Relaxed structures: Fm-3m K2SnCl6(110) on Fm-3m Mg2Sn(110)

1 cell of K2SnCl6(110) on 2 of Mg2Sn(110), with [1-10] along [001]; the film is strained by −3.6% and −3.6% in the plane and +3.3% along its normal. The learned potential PET-MAD placed the film on the substrate, for up to three pairs of terminations. DFT then relaxed up to 6 Å on each side of the interface, with the rest of the substrate held and the rest of the film rigid, and the same atoms of each slab alone.

The interface (36 Cl, 12 K, 40 Mg and 26 Sn atoms), relaxed in r2SCAN+rVV10:
114
Lattice="0 6.7374 0 -9.5282 0 0 0 0 60.48" pbc="T T F"
Sn -7.144 3.37 7.624
Sn -2.38 3.37 7.624
Mg -9.525 1.825 7.909
Mg -4.761 1.825 7.909
Mg -9.525 4.908 7.91
Mg -4.761 4.908 7.91
Sn -4.766 0 10.119
Sn -0.001 0 10.119
Mg -7.146 1.732 10.092
Mg -2.381 1.732 10.092
Mg -7.143 5.004 10.09
Mg -2.379 5.004 10.09
Mg -4.764 1.684 12.515
Mg 0 1.684 12.515
Sn -7.146 3.369 12.515
Sn -2.382 3.369 12.515
Mg -4.764 5.053 12.515
Mg 0 5.053 12.515
Sn -4.764 0 14.897
Sn 0 0 14.897
Mg -7.146 1.684 14.897
Mg -2.382 1.684 14.897
Mg -7.146 5.053 14.897
Mg -2.382 5.053 14.897
Mg -4.764 1.684 17.279
Mg 0 1.684 17.279
Sn -7.146 3.369 17.279
Sn -2.382 3.369 17.279
Mg -4.764 5.053 17.279
Mg 0 5.053 17.279
Sn -4.764 0 19.662
Sn 0 0 19.662
Mg -7.146 1.684 19.662
Mg -2.382 1.684 19.662
Mg -7.146 5.053 19.662
Mg -2.382 5.053 19.662
Mg -4.764 1.684 22.044
Mg 0 1.684 22.044
Sn -7.146 3.369 22.044
Sn -2.382 3.369 22.044
Mg -4.764 5.053 22.044
Mg 0 5.053 22.044
Sn -4.764 0 24.426
Sn 0 0 24.426
Mg -7.146 1.684 24.426
Mg -2.382 1.684 24.426
Mg -7.146 5.053 24.426
Mg -2.382 5.053 24.426
Mg -9.465 1.828 26.586
Sn -7.203 3.484 26.844
Mg -4.829 1.65 26.878
Mg -4.787 5.067 26.85
Sn -2.355 3.286 26.982
Mg -0.1 5.25 26.953
Mg -7.235 1.626 29.13
Sn -0.388 0.563 29.167
Mg -2.529 5.253 29.233
Sn -4.98 6.683 29.197
Mg -7.069 4.882 29.426
Mg -2.928 1.783 29.617
Cl -9.155 5.056 30.625
Cl -6.524 3.085 31.021
Cl -2.716 3.656 31.11
Sn -6.758 0.153 32.597
Cl -4.327 0.204 33.128
K -9.332 3.332 33.152
K -4.551 3.467 33.537
Cl -7.072 5.097 34.351
Cl -7.077 1.709 34.609
Cl -1.885 5.197 34.844
Cl -1.895 1.773 34.919
K -4.447 0.169 36.617
Cl -4.377 3.537 36.603
Sn -1.918 3.531 36.643
Cl -9.035 3.54 36.698
K -9.021 0.144 36.753
Cl -1.966 1.843 38.383
Cl -1.968 5.222 38.386
Cl -6.731 1.858 38.501
Cl -6.729 5.212 38.497
Cl -9.148 0.17 40.246
Sn -6.732 0.165 40.247
Cl -4.315 0.163 40.249
K -9.142 3.538 40.248
K -4.319 3.535 40.249
Cl -6.732 1.853 41.996
Cl -6.73 5.212 41.993
Cl -1.965 1.843 42.106
Cl -1.966 5.227 42.11
K -9.083 0.166 43.858
K -4.378 0.169 43.858
Cl -9.079 3.532 43.858
Cl -4.384 3.539 43.856
Sn -1.968 3.534 43.856
Cl -1.966 1.843 45.603
Cl -1.968 5.222 45.605
Cl -6.731 1.858 45.72
Cl -6.729 5.212 45.716
Cl -9.157 0.164 47.46
Sn -6.73 0.164 47.456
Cl -4.304 0.168 47.464
K -9.182 3.537 47.482
K -4.283 3.536 47.481
Cl -6.736 1.85 49.215
Cl -6.732 5.212 49.21
Cl -1.963 1.891 49.355
Cl -1.964 5.182 49.36
K -9.254 0.17 50.865
K -4.21 0.169 50.856
Cl -9.051 3.535 51.143
Cl -4.41 3.534 51.128
Sn -1.969 3.534 51.212
Cl -1.973 1.77 52.824
Cl -1.975 5.292 52.83

The strained slab of Fm-3m K2SnCl6(110) alone (36 Cl, 12 K and 6 Sn atoms), relaxed in r2SCAN+rVV10:
54
Lattice="0 6.7374 0 -9.5282 0 0 0 0 34.56" pbc="T T F"
Cl -6.724 1.936 6.518
Cl -6.725 5.135 6.521
Sn -6.722 0.168 8.126
Cl -9.164 0.168 8.222
Cl -4.28 0.168 8.214
K -8.945 3.539 8.482
K -4.499 3.539 8.477
Cl -6.72 1.817 9.983
Cl -6.72 5.26 9.986
Cl -1.958 1.85 10.117
Cl -1.959 5.228 10.121
K -9.029 0.17 11.832
K -4.414 0.17 11.83
Cl -9.062 3.538 11.866
Cl -4.383 3.536 11.867
Sn -1.958 3.537 11.87
Cl -1.956 1.846 13.612
Cl -1.959 5.225 13.615
Cl -6.721 1.861 13.729
Cl -6.719 5.215 13.725
Cl -9.139 0.174 15.475
Sn -6.722 0.169 15.476
Cl -4.305 0.166 15.477
K -9.132 3.541 15.477
K -4.309 3.538 15.477
Cl -6.723 1.856 17.224
Cl -6.72 5.215 17.222
Cl -1.955 1.847 17.335
Cl -1.957 5.23 17.339
K -9.073 0.17 19.087
K -4.368 0.172 19.086
Cl -9.069 3.535 19.087
Cl -4.375 3.542 19.084
Sn -1.958 3.537 19.085
Cl -1.956 1.846 20.831
Cl -1.959 5.225 20.834
Cl -6.721 1.861 20.949
Cl -6.719 5.215 20.945
Cl -9.147 0.167 22.688
Sn -6.72 0.167 22.684
Cl -4.294 0.172 22.692
K -9.172 3.54 22.711
K -4.273 3.539 22.71
Cl -6.726 1.853 24.444
Cl -6.723 5.215 24.438
Cl -1.953 1.894 24.584
Cl -1.955 5.185 24.589
K -9.245 0.173 26.093
K -4.2 0.172 26.084
Cl -9.041 3.538 26.372
Cl -4.401 3.537 26.356
Sn -1.959 3.537 26.441
Cl -1.963 1.773 28.052
Cl -1.965 5.295 28.058
